Relaxed structures from a DFT study of an adlayer of IrCp on Ir(211)

They can include metastable forms and reference structures, such as a clean host or a free molecule. Learned potentials proposed many of the starting structures, and made any amorphous part.

A slab (C20H20Ir124), relaxed in rev-vdW-DF2 with the first 60 atoms held:
164
Lattice="13.643 0 0 -2.7286 13.3674 0 0 0 27.5" pbc="T T F"
Ir 6.822 0 6
Ir -0.273 1.337 6
Ir 6.276 2.674 6
Ir -0.819 4.01 6
Ir 5.73 5.347 6
Ir -1.364 6.684 6
Ir 5.184 8.02 6
Ir -1.91 9.357 6
Ir 4.639 10.694 6
Ir -2.456 12.031 6
Ir 2.183 0.446 6.788
Ir 8.732 1.782 6.788
Ir 1.637 3.119 6.788
Ir 8.186 4.456 6.788
Ir 1.091 5.792 6.788
Ir 7.64 7.129 6.788
Ir 0.546 8.466 6.788
Ir 7.094 9.803 6.788
Ir 0 11.139 6.788
Ir 6.549 12.476 6.788
Ir 11.187 0.891 7.575
Ir 4.093 2.228 7.575
Ir 10.642 3.565 7.575
Ir 3.547 4.901 7.575
Ir 10.096 6.238 7.575
Ir 3.002 7.575 7.575
Ir 9.55 8.912 7.575
Ir 2.456 10.248 7.575
Ir 9.004 11.585 7.575
Ir 1.91 12.922 7.575
Ir 0 0 8.363
Ir 6.549 1.337 8.363
Ir -0.546 2.674 8.363
Ir 6.003 4.01 8.363
Ir -1.091 5.347 8.363
Ir 5.457 6.684 8.363
Ir -1.637 8.02 8.363
Ir 4.912 9.357 8.363
Ir -2.183 10.694 8.363
Ir 4.366 12.031 8.363
Ir 9.004 0.446 9.151
Ir 1.91 1.782 9.151
Ir 8.459 3.119 9.151
Ir 1.364 4.456 9.151
Ir 7.913 5.792 9.151
Ir 0.819 7.129 9.151
Ir 7.367 8.466 9.151
Ir 0.273 9.803 9.151
Ir 6.822 11.139 9.151
Ir -0.273 12.476 9.151
Ir 4.366 0.891 9.938
Ir 10.914 2.228 9.938
Ir 3.82 3.565 9.938
Ir 10.369 4.901 9.938
Ir 3.274 6.238 9.938
Ir 9.823 7.575 9.938
Ir 2.729 8.912 9.938
Ir 9.277 10.248 9.938
Ir 2.183 11.585 9.938
Ir 8.732 12.922 9.938
Ir 6.795 0.006 10.705
Ir 13.342 1.331 10.723
Ir 6.261 2.66 10.701
Ir 12.801 4.008 10.698
Ir 5.698 5.341 10.724
Ir 12.258 6.679 10.72
Ir 5.17 8.017 10.693
Ir 11.704 9.36 10.706
Ir 4.61 10.687 10.724
Ir 11.173 12.018 10.7
Ir 2.141 0.438 11.469
Ir 8.699 1.782 11.461
Ir 1.591 3.107 11.474
Ir 8.145 4.444 11.47
Ir 1.048 5.792 11.477
Ir 7.592 7.119 11.474
Ir 0.505 8.454 11.471
Ir 7.051 9.799 11.474
Ir -0.036 11.133 11.46
Ir 6.505 12.467 11.469
Ir 11.177 0.89 12.234
Ir 3.536 4.897 12.237
Ir 10.064 6.234 12.245
Ir 2.445 10.249 12.233
Ir 4.078 2.233 12.268
Ir 10.657 3.569 12.274
Ir 2.998 7.574 12.283
Ir 9.557 8.905 12.264
Ir 8.991 11.593 12.268
Ir 1.922 12.918 12.262
Ir 6.547 1.336 13.117
Ir 6.006 3.992 13.148
Ir -1.643 8.045 13.145
Ir -2.177 10.696 13.125
Ir 10.9 13.343 13.14
Ir -0.533 2.697 13.174
Ir -1.083 5.327 13.16
Ir 5.469 6.709 13.176
Ir 4.901 9.338 13.154
Ir 4.374 12.059 13.158
Ir 9.01 0.479 13.795
Ir 1.889 1.761 13.821
Ir 8.464 3.103 13.793
Ir 1.385 4.47 13.805
Ir 7.905 5.774 13.818
Ir 0.799 7.13 13.827
Ir 7.373 8.479 13.8
Ir 0.282 9.816 13.794
Ir 6.798 11.131 13.822
Ir -0.278 12.465 13.788
Ir 4.276 0.865 14.505
Ir 10.858 2.207 14.526
Ir 3.749 3.539 14.517
Ir 10.312 4.896 14.524
Ir 3.223 6.215 14.527
Ir 9.746 7.563 14.518
Ir 2.662 8.917 14.521
Ir 9.191 10.23 14.511
Ir 2.105 11.575 14.515
Ir 8.652 12.905 14.512
Ir 13.27 1.27 15.411
Ir 5.625 5.28 15.412
Ir 12.168 6.698 15.405
Ir 4.522 10.705 15.411
H 2.22 0.561 16.73
H 8.303 5.661 16.713
H 1.093 7.511 16.724
H 6.631 12.365 16.719
H 1.389 3.117 16.934
H 7.161 3.207 16.855
H -1.009 9.219 16.869
C 1.21 0.878 16.982
C 6.663 4.155 17.049
C 7.263 5.457 16.955
C 0.067 7.24 16.961
H 6.847 9.691 16.97
C 5.82 11.689 16.981
C 0.763 2.243 17.1
C -1.042 8.148 17.055
C 5.93 10.258 17.117
H 4.042 13.06 17.126
C 0.094 0.018 17.213
H 0.186 5.007 17.194
C -0.416 5.91 17.217
C 6.251 6.441 17.223
H 6.397 7.515 17.201
C 4.458 12.058 17.196
H 11.011 12.3 17.16
C 13.014 2.228 17.423
C 5.286 4.334 17.401
C 11.438 7.382 17.394
C 4.637 9.742 17.437
C 12.595 0.853 17.475
C 5.029 5.747 17.505
C 11.824 5.998 17.493
H 10.438 7.782 17.542
C 3.72 10.852 17.468
H 12.373 3.091 17.573
H 4.561 3.537 17.55
H 4.375 8.701 17.599
H 11.588 0.505 17.691
H 11.16 5.171 17.729
H 4.072 6.2 17.749
H 2.655 10.791 17.67

A slab (C20H20Ir124), relaxed in rev-vdW-DF2 with the first 60 atoms held:
164
Lattice="13.643 0 0 -2.7286 13.3674 0 0 0 27.5" pbc="T T F"
Ir 6.822 0 6
Ir -0.273 1.337 6
Ir 6.276 2.674 6
Ir -0.819 4.01 6
Ir 5.73 5.347 6
Ir -1.364 6.684 6
Ir 5.184 8.02 6
Ir -1.91 9.357 6
Ir 4.639 10.694 6
Ir -2.456 12.031 6
Ir 2.183 0.446 6.788
Ir 8.732 1.782 6.788
Ir 1.637 3.119 6.788
Ir 8.186 4.456 6.788
Ir 1.091 5.792 6.788
Ir 7.64 7.129 6.788
Ir 0.546 8.466 6.788
Ir 7.094 9.803 6.788
Ir 0 11.139 6.788
Ir 6.549 12.476 6.788
Ir 11.187 0.891 7.575
Ir 4.093 2.228 7.575
Ir 10.642 3.565 7.575
Ir 3.547 4.901 7.575
Ir 10.096 6.238 7.575
Ir 3.002 7.575 7.575
Ir 9.55 8.912 7.575
Ir 2.456 10.248 7.575
Ir 9.004 11.585 7.575
Ir 1.91 12.922 7.575
Ir 0 0 8.363
Ir 6.549 1.337 8.363
Ir -0.546 2.674 8.363
Ir 6.003 4.01 8.363
Ir -1.091 5.347 8.363
Ir 5.457 6.684 8.363
Ir -1.637 8.02 8.363
Ir 4.912 9.357 8.363
Ir -2.183 10.694 8.363
Ir 4.366 12.031 8.363
Ir 9.004 0.446 9.151
Ir 1.91 1.782 9.151
Ir 8.459 3.119 9.151
Ir 1.364 4.456 9.151
Ir 7.913 5.792 9.151
Ir 0.819 7.129 9.151
Ir 7.367 8.466 9.151
Ir 0.273 9.803 9.151
Ir 6.822 11.139 9.151
Ir -0.273 12.476 9.151
Ir 4.366 0.891 9.938
Ir 10.914 2.228 9.938
Ir 3.82 3.565 9.938
Ir 10.369 4.901 9.938
Ir 3.274 6.238 9.938
Ir 9.823 7.575 9.938
Ir 2.729 8.912 9.938
Ir 9.277 10.248 9.938
Ir 2.183 11.585 9.938
Ir 8.732 12.922 9.938
Ir 13.355 1.324 10.701
Ir 6.252 2.671 10.698
Ir 12.793 4.005 10.724
Ir 5.709 5.343 10.72
Ir 12.264 6.681 10.693
Ir 5.156 8.023 10.707
Ir 11.705 9.35 10.724
Ir 4.625 10.681 10.7
Ir 11.161 12.037 10.704
Ir 4.064 13.361 10.723
Ir 2.151 0.445 11.461
Ir 8.685 1.77 11.475
Ir 1.597 3.107 11.468
Ir 8.142 4.455 11.476
Ir 1.043 5.782 11.474
Ir 7.6 7.117 11.47
Ir 0.503 8.461 11.475
Ir 7.059 9.796 11.46
Ir -0.044 11.13 11.47
Ir 6.506 12.469 11.47
Ir 10.631 3.562 12.237
Ir 3.516 4.896 12.243
Ir 9.539 8.913 12.234
Ir 1.899 12.92 12.234
Ir 11.173 0.897 12.269
Ir 4.109 2.232 12.274
Ir 10.092 6.239 12.283
Ir 3.009 7.567 12.264
Ir 2.442 10.256 12.269
Ir 9.015 11.58 12.26
Ir -0.542 2.656 13.15
Ir 5.451 6.708 13.148
Ir 4.917 9.36 13.125
Ir 4.351 12.006 13.138
Ir 10.912 13.365 13.118
Ir 6.561 1.362 13.172
Ir 6.013 3.991 13.162
Ir -1.078 5.372 13.177
Ir 11.995 8 13.154
Ir -2.174 10.722 13.154
Ir 8.983 0.425 13.824
Ir 1.915 1.765 13.791
Ir 8.481 3.133 13.805
Ir 1.359 4.436 13.816
Ir 7.894 5.795 13.825
Ir 0.824 7.143 13.8
Ir 7.374 8.48 13.793
Ir 0.25 9.793 13.825
Ir 6.816 11.129 13.789
Ir -0.268 12.508 13.795
Ir 4.309 0.87 14.527
Ir 10.845 2.205 14.515
Ir 3.763 3.561 14.523
Ir 10.317 4.88 14.527
Ir 3.196 6.223 14.517
Ir 9.756 7.579 14.523
Ir 2.645 8.892 14.51
Ir 9.199 10.239 14.516
Ir 2.103 11.569 14.513
Ir 8.644 12.895 14.505
Ir 12.716 3.941 15.417
Ir 5.615 5.361 15.411
Ir 11.618 9.372 15.407
Ir 3.997 13.303 15.406
H 9.405 0.172 16.737
H 1.732 3.401 16.694
H 7.682 7.087 16.709
H 0.585 9.961 16.757
H -1.34 11.872 16.825
H 7.988 4.418 16.943
H 5.371 11.17 16.924
C 8.35 0.042 16.967
C 0.703 3.637 16.961
H 0.713 5.882 16.962
C 6.896 6.383 16.974
C -0.467 9.799 16.979
C -1.483 10.814 17.034
H -0.258 1.608 17.098
H 7.619 2.161 17.145
C 0.155 4.96 17.116
C 7.055 4.956 17.103
H 5.076 7.693 17.143
C 4.936 12.154 17.084
C 7.402 1.098 17.197
C -0.343 2.689 17.179
C 5.525 6.704 17.204
H -0.575 7.574 17.275
C -1.082 8.531 17.257
C 5.783 4.395 17.432
C 10.921 10.177 17.367
C 3.568 12.434 17.409
C 6.133 0.495 17.479
C 12.102 3.427 17.476
C 12.415 4.832 17.454
C 4.831 5.473 17.476
C 11.168 8.764 17.498
H 9.962 10.674 17.483
H 5.558 3.346 17.592
H 11.712 5.64 17.632
H 2.788 11.693 17.569
H 5.203 1.013 17.696
H 11.128 2.996 17.692
H 3.771 5.377 17.694
H 10.423 8.01 17.739

A slab (C20H20Ir124), relaxed in rev-vdW-DF2 with the first 60 atoms held:
164
Lattice="13.643 0 0 -2.7286 13.3674 0 0 0 27.5" pbc="T T F"
Ir 6.822 0 6
Ir -0.273 1.337 6
Ir 6.276 2.674 6
Ir -0.819 4.01 6
Ir 5.73 5.347 6
Ir -1.364 6.684 6
Ir 5.184 8.02 6
Ir -1.91 9.357 6
Ir 4.639 10.694 6
Ir -2.456 12.031 6
Ir 2.183 0.446 6.788
Ir 8.732 1.782 6.788
Ir 1.637 3.119 6.788
Ir 8.186 4.456 6.788
Ir 1.091 5.792 6.788
Ir 7.64 7.129 6.788
Ir 0.546 8.466 6.788
Ir 7.094 9.803 6.788
Ir 0 11.139 6.788
Ir 6.549 12.476 6.788
Ir 11.187 0.891 7.575
Ir 4.093 2.228 7.575
Ir 10.642 3.565 7.575
Ir 3.547 4.901 7.575
Ir 10.096 6.238 7.575
Ir 3.002 7.575 7.575
Ir 9.55 8.912 7.575
Ir 2.456 10.248 7.575
Ir 9.004 11.585 7.575
Ir 1.91 12.922 7.575
Ir 0 0 8.363
Ir 6.549 1.337 8.363
Ir -0.546 2.674 8.363
Ir 6.003 4.01 8.363
Ir -1.091 5.347 8.363
Ir 5.457 6.684 8.363
Ir -1.637 8.02 8.363
Ir 4.912 9.357 8.363
Ir -2.183 10.694 8.363
Ir 4.366 12.031 8.363
Ir 9.004 0.446 9.151
Ir 1.91 1.782 9.151
Ir 8.459 3.119 9.151
Ir 1.364 4.456 9.151
Ir 7.913 5.792 9.151
Ir 0.819 7.129 9.151
Ir 7.367 8.466 9.151
Ir 0.273 9.803 9.151
Ir 6.822 11.139 9.151
Ir -0.273 12.476 9.151
Ir 4.366 0.891 9.938
Ir 10.914 2.228 9.938
Ir 3.82 3.565 9.938
Ir 10.369 4.901 9.938
Ir 3.274 6.238 9.938
Ir 9.823 7.575 9.938
Ir 2.729 8.912 9.938
Ir 9.277 10.248 9.938
Ir 2.183 11.585 9.938
Ir 8.732 12.922 9.938
Ir 6.795 0.006 10.705
Ir 13.341 1.331 10.723
Ir 6.261 2.661 10.702
Ir 12.801 4.007 10.698
Ir 5.698 5.341 10.724
Ir 12.258 6.679 10.72
Ir 5.17 8.017 10.693
Ir 11.705 9.36 10.706
Ir 4.61 10.687 10.724
Ir 11.174 12.018 10.7
Ir 2.141 0.438 11.469
Ir 8.699 1.782 11.461
Ir 1.591 3.106 11.474
Ir 8.145 4.444 11.469
Ir 1.048 5.791 11.476
Ir 7.592 7.119 11.473
Ir 0.505 8.453 11.471
Ir 7.052 9.798 11.474
Ir -0.036 11.133 11.46
Ir 6.505 12.467 11.47
Ir 11.176 0.89 12.233
Ir 3.536 4.898 12.236
Ir 10.064 6.233 12.244
Ir 2.444 10.249 12.234
Ir 4.079 2.233 12.269
Ir 10.658 3.569 12.275
Ir 2.998 7.575 12.283
Ir 9.558 8.904 12.264
Ir 8.991 11.592 12.268
Ir 1.922 12.917 12.262
Ir 6.547 1.335 13.118
Ir -1.643 8.045 13.146
Ir -2.177 10.696 13.125
Ir 10.9 13.342 13.139
Ir -0.532 2.697 13.175
Ir 6.006 3.993 13.151
Ir -1.083 5.326 13.16
Ir 5.47 6.708 13.178
Ir 4.9 9.336 13.152
Ir 4.374 12.059 13.156
Ir 9.01 0.477 13.795
Ir 1.889 1.76 13.822
Ir 8.463 3.101 13.791
Ir 1.386 4.47 13.805
Ir 7.906 5.774 13.816
Ir 0.799 7.13 13.826
Ir 7.373 8.48 13.799
Ir 0.281 9.815 13.795
Ir 6.799 11.13 13.823
Ir -0.278 12.464 13.788
Ir 4.276 0.865 14.506
Ir 10.858 2.206 14.526
Ir 3.749 3.539 14.515
Ir 10.31 4.898 14.524
Ir 3.224 6.215 14.526
Ir 9.746 7.56 14.519
Ir 2.662 8.917 14.522
Ir 9.193 10.229 14.51
Ir 2.106 11.575 14.518
Ir 8.652 12.906 14.51
Ir 13.271 1.266 15.411
Ir 5.617 5.277 15.42
Ir 12.169 6.695 15.404
Ir 4.529 10.702 15.406
H 2.218 0.562 16.734
H 8.198 4.468 16.702
H 1.121 7.416 16.724
H 7.091 11.525 16.73
H 7.476 7.059 16.92
H -0.916 9.202 16.866
H 4.97 13.212 16.897
C 1.206 0.872 16.985
H 1.372 3.111 16.954
C 7.207 4.827 16.973
C 0.085 7.184 16.959
C 6.067 11.244 16.964
C 0.75 2.233 17.112
C 6.818 6.21 17.094
C -0.989 8.132 17.053
C 4.95 12.138 17.07
H 11.017 12.286 17.143
C 0.094 0.004 17.206
H 6.016 2.93 17.169
C 6.059 4.015 17.219
H 0.122 4.949 17.194
C -0.446 5.874 17.217
H 6.215 9.011 17.168
C 5.601 9.906 17.206
C 13 2.208 17.43
C 5.431 6.253 17.433
C 11.463 7.411 17.392
C 3.795 11.355 17.402
C 12.589 0.829 17.469
C 4.954 4.897 17.491
C 11.798 6.014 17.491
H 10.478 7.846 17.539
C 4.198 9.975 17.486
H 12.353 3.065 17.584
H 4.829 7.142 17.591
H 2.789 11.738 17.555
H 11.583 0.475 17.676
H 3.937 4.59 17.718
H 11.104 5.211 17.728
H 3.541 9.139 17.714

A slab (C25H25Ir125), relaxed in rev-vdW-DF2 with the first 60 atoms held:
175
Lattice="13.643 0 0 -2.7286 13.3674 0 0 0 27.5" pbc="T T F"
Ir 6.822 0 6
Ir -0.273 1.337 6
Ir 6.276 2.674 6
Ir -0.819 4.01 6
Ir 5.73 5.347 6
Ir -1.364 6.684 6
Ir 5.184 8.02 6
Ir -1.91 9.357 6
Ir 4.639 10.694 6
Ir -2.456 12.031 6
Ir 2.183 0.446 6.788
Ir 8.732 1.782 6.788
Ir 1.637 3.119 6.788
Ir 8.186 4.456 6.788
Ir 1.091 5.792 6.788
Ir 7.64 7.129 6.788
Ir 0.546 8.466 6.788
Ir 7.094 9.803 6.788
Ir 0 11.139 6.788
Ir 6.549 12.476 6.788
Ir 11.187 0.891 7.575
Ir 4.093 2.228 7.575
Ir 10.642 3.565 7.575
Ir 3.547 4.901 7.575
Ir 10.096 6.238 7.575
Ir 3.002 7.575 7.575
Ir 9.55 8.912 7.575
Ir 2.456 10.248 7.575
Ir 9.004 11.585 7.575
Ir 1.91 12.922 7.575
Ir 0 0 8.363
Ir 6.549 1.337 8.363
Ir -0.546 2.674 8.363
Ir 6.003 4.01 8.363
Ir -1.091 5.347 8.363
Ir 5.457 6.684 8.363
Ir -1.637 8.02 8.363
Ir 4.912 9.357 8.363
Ir -2.183 10.694 8.363
Ir 4.366 12.031 8.363
Ir 9.004 0.446 9.151
Ir 1.91 1.782 9.151
Ir 8.459 3.119 9.151
Ir 1.364 4.456 9.151
Ir 7.913 5.792 9.151
Ir 0.819 7.129 9.151
Ir 7.367 8.466 9.151
Ir 0.273 9.803 9.151
Ir 6.822 11.139 9.151
Ir -0.273 12.476 9.151
Ir 4.366 0.891 9.938
Ir 10.914 2.228 9.938
Ir 3.82 3.565 9.938
Ir 10.369 4.901 9.938
Ir 3.274 6.238 9.938
Ir 9.823 7.575 9.938
Ir 2.729 8.912 9.938
Ir 9.277 10.248 9.938
Ir 2.183 11.585 9.938
Ir 8.732 12.922 9.938
Ir 6.793 0 10.686
Ir 13.355 1.322 10.701
Ir 6.251 2.667 10.719
Ir 12.797 4.004 10.718
Ir 5.71 5.345 10.702
Ir 12.257 6.683 10.7
Ir 5.159 8.015 10.717
Ir 11.708 9.353 10.724
Ir 4.62 10.686 10.702
Ir 11.167 12.035 10.707
Ir 2.158 0.432 11.458
Ir 8.696 1.778 11.473
Ir 1.594 3.105 11.466
Ir 8.152 4.454 11.465
Ir 1.053 5.785 11.471
Ir 7.609 7.121 11.46
Ir 0.508 8.464 11.484
Ir 7.06 9.8 11.472
Ir -0.033 11.129 11.473
Ir 6.507 12.471 11.5
Ir 10.636 3.565 12.236
Ir 9.546 8.914 12.235
Ir 11.17 0.9 12.266
Ir 4.097 2.22 12.271
Ir 3.541 4.885 12.274
Ir 10.112 6.244 12.267
Ir 3.009 7.592 12.287
Ir 2.43 10.221 12.315
Ir 8.989 11.582 12.271
Ir 1.907 12.91 12.258
Ir 13.625 0 13.127
Ir 6.557 1.372 13.096
Ir 6 4.009 13.101
Ir 5.464 6.685 13.101
Ir 4.941 9.35 13.115
Ir 4.333 12.029 13.051
Ir 13.093 2.653 13.158
Ir -1.086 5.36 13.151
Ir -1.619 7.996 13.192
Ir -2.173 10.719 13.169
Ir 1.882 1.755 13.774
Ir 8.463 3.15 13.797
Ir 1.353 4.431 13.811
Ir 7.898 5.794 13.787
Ir 0.824 7.122 13.792
Ir 7.381 8.441 13.789
Ir 0.249 9.799 13.834
Ir -0.277 12.49 13.79
Ir 8.97 0.471 13.905
Ir 6.797 11.12 13.933
Ir 10.845 2.261 14.514
Ir 10.3 4.896 14.524
Ir 3.219 6.162 14.49
Ir 9.759 7.562 14.524
Ir 9.201 10.205 14.502
Ir 8.664 12.92 14.501
Ir 4.266 0.871 14.584
Ir 3.749 3.522 14.555
Ir 2.154 11.609 14.564
Ir 2.755 8.851 14.665
Ir 6.733 0.043 15.329
Ir 12.72 3.981 15.415
Ir 11.577 9.384 15.433
Ir 4.566 10.804 15.382
Ir 6.517 12.529 16.196
H 4.353 7.058 16.349
C 3.963 8.088 16.383
C 4.547 2.86 16.487
H 6.377 4.171 16.567
H 1.773 4.598 16.624
C 4.433 1.375 16.659
C 5.949 3.174 16.682
H -0.134 11.231 16.724
C 2.628 8.411 16.844
C 4.867 9.213 16.76
C 0.747 4.366 16.897
H -0.213 6.396 16.919
H 11.973 0.212 17.025
C 6.663 2.034 17.012
H 0.744 2.117 17.034
H 3.8 3.498 16.999
H 1.862 7.661 17.026
H 0.294 8.58 17.038
H 5.918 9.034 16.997
C -0.882 10.489 17
C 5.781 0.864 17.06
C 0.204 3.057 17.133
C -0.303 5.327 17.082
H 10.884 11.706 17.115
H 3.548 0.979 17.175
C -0.656 9.076 17.164
C 11.371 10.739 17.203
H 7.721 2.038 17.258
C 2.662 9.723 17.387
C 4.009 10.209 17.407
C 8.302 13.198 17.419
C 12.474 3.216 17.5
C 12.154 4.618 17.466
C 11.746 8.453 17.482
C 10.741 9.474 17.484
H 9.768 1.685 17.624
H 8.656 10.98 17.552
H 11.182 5.052 17.683
H 11.571 7.399 17.671
H 9.688 9.294 17.681
C 8.005 11.825 17.733
C 9.875 0.612 17.762
H 11.794 2.418 17.774
H 1.809 10.268 17.788
H 5.846 0.124 17.869
H 4.307 10.993 18.097
C 6.704 11.764 18.307
C 6.158 13.092 18.311
H 7.915 0.022 18.697
H 6.229 10.861 18.678

A slab (C25H25Ir125), relaxed in rev-vdW-DF2 with the first 60 atoms held:
175
Lattice="13.643 0 0 -2.7286 13.3674 0 0 0 27.5" pbc="T T F"
Ir 6.822 0 6
Ir -0.273 1.337 6
Ir 6.276 2.674 6
Ir -0.819 4.01 6
Ir 5.73 5.347 6
Ir -1.364 6.684 6
Ir 5.184 8.02 6
Ir -1.91 9.357 6
Ir 4.639 10.694 6
Ir -2.456 12.031 6
Ir 2.183 0.446 6.788
Ir 8.732 1.782 6.788
Ir 1.637 3.119 6.788
Ir 8.186 4.456 6.788
Ir 1.091 5.792 6.788
Ir 7.64 7.129 6.788
Ir 0.546 8.466 6.788
Ir 7.094 9.803 6.788
Ir 0 11.139 6.788
Ir 6.549 12.476 6.788
Ir 11.187 0.891 7.575
Ir 4.093 2.228 7.575
Ir 10.642 3.565 7.575
Ir 3.547 4.901 7.575
Ir 10.096 6.238 7.575
Ir 3.002 7.575 7.575
Ir 9.55 8.912 7.575
Ir 2.456 10.248 7.575
Ir 9.004 11.585 7.575
Ir 1.91 12.922 7.575
Ir 0 0 8.363
Ir 6.549 1.337 8.363
Ir -0.546 2.674 8.363
Ir 6.003 4.01 8.363
Ir -1.091 5.347 8.363
Ir 5.457 6.684 8.363
Ir -1.637 8.02 8.363
Ir 4.912 9.357 8.363
Ir -2.183 10.694 8.363
Ir 4.366 12.031 8.363
Ir 9.004 0.446 9.151
Ir 1.91 1.782 9.151
Ir 8.459 3.119 9.151
Ir 1.364 4.456 9.151
Ir 7.913 5.792 9.151
Ir 0.819 7.129 9.151
Ir 7.367 8.466 9.151
Ir 0.273 9.803 9.151
Ir 6.822 11.139 9.151
Ir -0.273 12.476 9.151
Ir 4.366 0.891 9.938
Ir 10.914 2.228 9.938
Ir 3.82 3.565 9.938
Ir 10.369 4.901 9.938
Ir 3.274 6.238 9.938
Ir 9.823 7.575 9.938
Ir 2.729 8.912 9.938
Ir 9.277 10.248 9.938
Ir 2.183 11.585 9.938
Ir 8.732 12.922 9.938
Ir 13.357 1.324 10.706
Ir 6.25 2.661 10.728
Ir 12.798 4.003 10.72
Ir 5.708 5.341 10.704
Ir 12.257 6.682 10.698
Ir 5.161 8.017 10.715
Ir 11.707 9.355 10.721
Ir 4.622 10.682 10.691
Ir 11.166 12.037 10.706
Ir 4.065 13.362 10.698
Ir 2.159 0.438 11.459
Ir 8.696 1.778 11.474
Ir 1.599 3.112 11.469
Ir 8.152 4.452 11.464
Ir 1.048 5.789 11.474
Ir 7.611 7.12 11.46
Ir 0.508 8.467 11.48
Ir 7.063 9.803 11.473
Ir -0.036 11.135 11.473
Ir 6.507 12.469 11.503
Ir 10.635 3.561 12.238
Ir 9.551 8.915 12.235
Ir 11.169 0.892 12.271
Ir 4.101 2.227 12.282
Ir 3.533 4.928 12.306
Ir 10.113 6.242 12.267
Ir 3.006 7.582 12.269
Ir 2.424 10.231 12.287
Ir 8.996 11.579 12.268
Ir 1.908 12.917 12.266
Ir 13.626 0.003 13.135
Ir 6.56 1.347 13.12
Ir 6.004 4.005 13.1
Ir 5.47 6.681 13.095
Ir 4.944 9.341 13.078
Ir 4.349 11.985 13.055
Ir 13.095 2.66 13.16
Ir -1.094 5.362 13.161
Ir -1.621 8 13.174
Ir -2.177 10.732 13.164
Ir 1.886 1.759 13.779
Ir 8.46 3.148 13.799
Ir 1.337 4.448 13.813
Ir 7.904 5.795 13.787
Ir 0.814 7.126 13.79
Ir 7.395 8.442 13.783
Ir 0.242 9.819 13.822
Ir -0.273 12.505 13.796
Ir 8.963 0.453 13.907
Ir 6.803 11.108 13.945
Ir 10.842 2.247 14.512
Ir 3.716 3.54 14.538
Ir 10.3 4.891 14.526
Ir 3.253 6.204 14.549
Ir 9.768 7.564 14.525
Ir 9.216 10.202 14.511
Ir 8.659 12.903 14.507
Ir 4.279 0.9 14.614
Ir 2.652 8.932 14.603
Ir 2.166 11.614 14.558
Ir 4.017 13.333 15.343
Ir 12.707 3.965 15.428
Ir 11.617 9.383 15.417
Ir 4.562 10.675 15.433
H 5.968 8.053 16.089
C 3.701 7.868 16.169
Ir 6.493 12.584 16.215
C 5.023 8.527 16.358
C 4.583 3.147 16.463
H 6.29 4.632 16.461
H 3.608 6.763 16.461
C 4.627 1.659 16.61
C 5.971 3.595 16.584
H 1.589 3.014 16.722
C 2.711 8.813 16.722
H 0.493 10.39 16.692
C 6.803 2.537 16.831
H 1.125 5.676 16.768
C 6.047 1.276 16.892
H 7.888 2.618 16.909
C -0.5 10.028 16.947
H -1.719 11.917 16.9
C 0.647 3.489 16.986
H 3.823 3.699 17.046
C 0.394 4.906 17.011
H -0.21 7.804 17.149
C -1.671 10.844 17.075
H 3.838 1.179 17.205
H 10.64 1.587 17.229
H 1.801 8.478 17.22
C -0.874 8.661 17.2
H 9.355 12.656 17.169
C -0.561 2.811 17.322
C 4.89 9.611 17.272
C 3.491 9.96 17.271
H 12.958 1.734 17.38
C -0.976 5.105 17.358
H 12.147 6.051 17.447
C 10.88 9.984 17.426
C 12.069 3.811 17.537
C 11.372 8.635 17.508
C 8.328 12.756 17.518
C 10.305 0.617 17.586
H 9.854 10.29 17.598
H 10.771 7.761 17.747
H 6.2 0.606 17.756
H 11.033 3.639 17.817
H 5.678 9.992 17.908
H 3.044 10.714 17.92
C 7.494 11.704 18.024
H 7.765 10.655 18.106
C 9.029 0.329 18.153
H 8.247 1.05 18.364
C 6.242 12.29 18.413
H 5.399 11.776 18.866
